Relaxed surfaces of PdPtF8 (C2)

Miller indices refer to the conventional cell with roughly a = 9.2 Å, b = 5.6 Å, c = 6.6 Å, beta = 133.9°. A slab's termination, or an adsorbate's site, needn't be the most stable one. Unless it was free, the lattice is the bulk crystal's, which may come from another functional.

A (021) slab (40 F, 5 Pd and 5 Pt atoms), relaxed in r2SCAN+rVV10 with the first 20 atoms held:
50
Lattice="5.5137 0 0 -0.0084 9.1508 0 0 0 26.2873" pbc="T T F"
Pt 1.334 2.286 11.064
Pd 4.093 4.574 11.055
F 5.396 3.385 11.916
F 2.631 3.469 11.915
F 5.371 7.96 11.961
F 2.621 8.057 11.972
F 1.294 1.186 12.746
F 4.008 1.09 12.785
F 4.051 5.677 12.752
F 1.26 5.763 12.786
Pt 5.424 6.86 13.474
Pd 2.67 9.148 13.466
F 1.208 8.044 14.325
F 3.972 7.959 14.326
F 3.956 3.383 14.371
F 1.206 3.481 14.382
F 2.636 1.101 15.162
F 5.359 1.186 15.196
F 2.585 5.664 15.195
F 5.384 5.76 15.156
F 2.673 7.879 7.085
F 5.436 8.156 7.08
F 4.128 5.799 7.938
F 1.367 1.073 7.951
F 4.241 1.199 7.952
F 1.469 5.663 7.951
Pd 5.508 0.037 8.599
Pt 2.745 6.833 8.614
F 1.308 7.917 9.442
F 4.046 8.07 9.442
F 1.26 3.386 9.566
F 4.033 3.493 9.566
F 2.733 5.788 10.335
F 5.497 1.084 10.351
F 2.685 1.188 10.399
F 5.426 5.667 10.387
Pt 3.999 2.277 15.878
Pd 1.253 4.57 15.868
F 2.569 3.392 16.744
F 5.318 3.444 16.743
F 1.211 8.457 17.2
F 3.872 7.277 17.346
F 3.865 1.12 17.479
F 1.215 5.675 17.545
Pd 4.935 8.742 18.312
Pt 2.185 7.183 18.376
F 0.35 0.885 19.248
F 0.525 7.28 19.378
F 3.032 8.617 19.352
F 3.078 5.958 19.499

A (10-1) slab (32 F, 4 Pd and 4 Pt atoms), relaxed in r2SCAN+rVV10:
40
Lattice="5.5942 0 0 0 6.5998 0 0 0 28.0165" pbc="T T F"
F 4.301 3.062 7.143
F 4.477 0.137 7.59
F 0.081 4.645 8.816
F 2.922 4.646 8.78
Pt 4.203 3.303 9.001
Pd 5.577 0.002 9.055
F 2.925 1.944 9.155
F 0.077 1.962 9.232
F 1.441 6.445 10.437
F 4.322 6.41 10.399
F 1.518 3.596 11.003
F 4.227 3.586 10.991
F 0.092 1.467 12.134
F 2.849 1.479 12.123
Pt 1.378 0.128 12.368
Pd 2.774 3.426 12.352
F 0.098 5.381 12.587
F 2.853 5.375 12.576
F 1.505 3.243 13.696
F 4.255 3.259 13.725
F 1.458 0.414 14.292
F 4.302 0.43 14.321
F 0.056 4.898 15.44
F 2.895 4.892 15.429
Pt 4.175 3.545 15.649
Pd 5.571 0.247 15.665
F 0.052 2.195 15.893
F 2.889 2.206 15.883
F 1.43 0.087 17.025
F 4.315 0.078 17.014
F 4.239 3.828 17.58
F 1.525 3.863 17.618
F 2.874 1.711 18.785
F 0.128 1.729 18.861
Pt 1.406 0.371 19.015
Pd 2.78 3.672 18.962
F 0.125 5.627 19.237
F 2.878 5.628 19.201
F 1.68 3.536 20.427
F 1.503 0.611 20.873

A (010) slab (32 F, 4 Pd and 4 Pt atoms), relaxed in r2SCAN+rVV10 with the first 15 atoms held:
40
Lattice="6.5928 0 0 -0.2491 6.5951 0 0 0 25.4191" pbc="T T F"
Pt 3.296 0 11.214
F 1.359 0.223 11.289
F 1.838 3.067 11.341
F 4.505 3.528 11.341
F 4.984 6.372 11.289
Pd 3.172 3.298 12.603
F 3.47 1.36 12.685
F 6.292 1.942 12.734
F 0.051 4.653 12.734
F 2.874 5.235 12.685
Pt -0.125 3.298 14.011
F 1.334 0.231 14.138
F 1.812 3.074 14.086
F 4.531 3.521 14.086
F 5.01 6.364 14.138
F 6.367 1.983 7.093
F -0.024 4.612 7.093
Pt -0.125 3.298 8.39
F 1.33 0.191 8.533
F 1.736 3.165 8.451
F 4.608 3.43 8.451
F 5.013 6.404 8.533
Pd 0 0 9.793
F 6.351 1.943 9.87
F -0.007 4.652 9.87
F 3.466 1.359 9.953
F 2.878 5.236 9.953
Pd 0 0 15.397
F 6.299 1.941 15.49
F 0.045 4.654 15.49
F 3.477 1.448 15.569
F 2.867 5.147 15.569
Pt 3.296 0 16.779
F 1.359 0.241 16.875
F 4.984 6.355 16.875
F 1.349 2.987 17.818
F 4.994 3.608 17.818
Pd 3.172 3.298 17.865
F 3.515 1.358 18.184
F 2.829 5.237 18.184

A (11-1) slab (24 F, 3 Pd and 3 Pt atoms), relaxed in r2SCAN+rVV10 with the first 10 atoms held:
30
Lattice="5.3627 0 0 -1.4546 5.3183 0 0 0 25.3033" pbc="T T F"
F 3.737 5.231 11.404
F 4.416 2.523 11.474
F 2.54 0.555 11.768
F 1.733 3.2 11.823
Pt 4.144 1.05 12.595
F 0.487 1.475 13.571
F -0.129 4.12 13.56
Pd 1.46 3.176 13.654
F 3.175 2.13 13.899
F 2.518 4.816 13.861
F 2.258 2.107 7.161
F 1.46 4.644 7.206
F -0.344 2.662 7.444
F -1.229 5.292 7.552
Pt 1.231 3.161 8.292
F 3.763 0.946 9.29
F 2.9 3.611 9.316
Pd 3.889 5.303 9.377
F 1.048 1.62 9.563
F 0.215 4.245 9.609
F 1.254 3.094 15.669
F 2.06 0.423 15.759
F 4.866 1.005 16.033
F 3.93 3.695 16.027
Pt 0.175 4.25 16.833
Pd 4.184 1.122 17.766
F 1.863 4.647 17.773
F 0.683 0.027 18.098
F -0.117 2.766 18.111
F 3.02 1.633 19.118
